Relaxed crystal structures

BaBeAsH (P4/nmm), relaxed in r2SCAN:
{"group": "P4/nmm", "origin": 2, "cell": {"a": 4.024, "c": 9.548}, "sites": [["Ba", "2c", 0.25, 0.25, 0.3267], ["Be", "2a", 0.75, 0.25, 0], ["As", "2c", 0.25, 0.25, 0.867], ["H", "2b", 0.75, 0.25, 0.5]]}

BaSrBe4As4 (P4/mmm), relaxed in r2SCAN:
{"group": "P4/mmm", "cell": {"a": 3.83, "c": 13.063}, "sites": [["Ba", "1a", 0, 0, 0], ["Sr", "1d", 0.5, 0.5, 0.5], ["Be", "4i", 0, 0.5, 0.2544], ["As", "2h", 0.5, 0.5, 0.1537], ["As", "2g", 0, 0, 0.3565]]}

BaBe2SbAs (P4/mmm), relaxed in PBE:
{"group": "P4/mmm", "cell": {"a": 4.001, "c": 13.794}, "sites": [["Ba", "1a", 0, 0, 0], ["Ba", "1d", 0.5, 0.5, 0.5], ["Be", "4i", 0, 0.5, 0.2355], ["As", "2h", 0.5, 0.5, 0.1424], ["Sb", "2g", 0, 0, 0.3454]]}

BaBeZnAs2 (P4/nmm), relaxed in r2SCAN:
{"group": "P4/nmm", "origin": 2, "cell": {"a": 4.001, "c": 13.385}, "sites": [["Ba", "2c", 0.25, 0.25, 0.7587], ["Be", "2a", 0.75, 0.25, 0], ["Zn", "2b", 0.75, 0.25, 0.5], ["As", "2c", 0.25, 0.25, 0.0946], ["As", "2c", 0.25, 0.25, 0.3837]]}

BaBeAs2 (Imm2), relaxed in PBE:
{"group": "Imm2", "cell": {"a": 3.98, "b": 23.029, "c": 4.055}, "sites": [["Ba", "4d", 0, 0.1157, 0], ["Be", "4d", 0, 0.2498, 0.4977], ["As", "4d", 0, 0.3055, -0.0023], ["As", "2a", 0, 0, 0.4852], ["As", "2b", 0, 0.5, 0.5821]]}

SrBeAs2 (Imm2), relaxed in r2SCAN:
{"group": "Imm2", "cell": {"a": 3.901, "b": 21.779, "c": 3.966}, "sites": [["Sr", "4d", 0, 0.1139, 0], ["Be", "4d", 0, 0.2499, 0.4993], ["As", "4d", 0, 0.31, -0.0005], ["As", "2a", 0, 0, 0.4896], ["As", "2b", 0, 0.5, 0.5784]]}

CaBeAs2 (Imm2), relaxed in r2SCAN:
{"group": "Imm2", "cell": {"a": 3.825, "b": 20.71, "c": 3.871}, "sites": [["Ca", "4d", 0, 0.1129, 0], ["Be", "4d", 0, 0.25, 0.4996], ["As", "4d", 0, 0.3149, 0.0003], ["As", "2a", 0, 0, 0.4911], ["As", "2b", 0, 0.5, 0.5649]]}

BaBeAs2 (P21/m), relaxed in PBE:
{"group": "P2_1/m", "cell": {"a": 4.071, "b": 3.972, "c": 11.534, "beta": 88.55}, "sites": [["Ba", "2e", 0.2657, 0.25, 0.2327], ["Be", "2e", 0.7505, 0.25, 0.4998], ["As", "2e", 0.2428, 0.25, 0.6107], ["As", "2e", 0.7996, 0.25, 0.0041]]}

Sr2Be2SbAs3 (Imm2), relaxed in PBE:
{"group": "Imm2", "cell": {"a": 4.085, "b": 21.804, "c": 4.02}, "sites": [["Sr", "4d", 0, 0.1199, 0], ["Be", "4d", 0, 0.2501, 0.4993], ["As", "4d", 0, 0.3084, -0.0007], ["As", "2a", 0, 0, 0.4989], ["Sb", "2b", 0, 0.5, 0.5466]]}

Ba2Be2SbAs3 (Imm2), relaxed in PBE:
{"group": "Imm2", "cell": {"a": 4.059, "b": 23.048, "c": 4.173}, "sites": [["Ba", "4d", 0, 0.1207, 0], ["Be", "4d", 0, 0.2499, 0.4993], ["As", "4d", 0, 0.3038, -0.0008], ["Sb", "2a", 0, 0, 0.488], ["As", "2b", 0, 0.5, 0.5419]]}

Sr2Be2SbAs3 (Cm), relaxed in r2SCAN:
{"group": "Cm", "cell": {"a": 22.21, "b": 4.02, "c": 8.114, "beta": 100.53}, "sites": [["Sr", "2a", 0.117, 0, 0.0585], ["Sr", "2a", 0.8832, 0, 0.9417], ["Sr", "2a", 0.1208, 0, 0.5505], ["Sr", "2a", 0.8792, 0, 0.4299], ["Be", "2a", 0.2505, 0, 0.37], ["Be", "2a", 0.2494, 0, 0.8691], ["Be", "2a", 0.7497, 0, 0.1166], ["Be", "2a", 0.7506, 0, 0.6228], ["As", "2a", 0.3081, 0, 0.1473], ["As", "2a", 0.3086, 0, 0.6502], ["As", "2a", 0.6909, 0, 0.8407], ["As", "2a", 0.6926, 0, 0.34], ["As", "2a", 0.0001, 0, 0.2285], ["As", "2a", 0.5001, 0, 0.0288], ["Sb", "2a", 0, 0, 0.747], ["Sb", "2a", 0.5, 0, 0.5001]]}
